Relaxed point defects in CuCo3Al4 (Im-3m)

Each is one defect in a periodic cell, named by the atoms that it adds and removes. Nearby atoms may have rearranged, and its site needn't be the most stable one. Unless it was free, the lattice is the bulk crystal's, which may come from another functional.

One interstitial H atom (Al4Co3CuH, net moment 2.4 μB), relaxed in r2SCAN with the lattice free:
9
Lattice="2.9078 2.9078 -2.8971 2.9078 2.9078 2.8972 2.9078 -2.9078 2.8971" pbc="T T T"
Co 2.908 2.891 0.001
Cu 5.816 5.799 0.001
Co 5.816 2.891 0.082
H 2.908 -0.017 1.45
Al 4.381 1.456 1.45
Al 7.251 1.456 1.45
Al 4.381 4.326 1.45
Al 7.251 4.326 1.45
Co 5.816 2.891 2.817
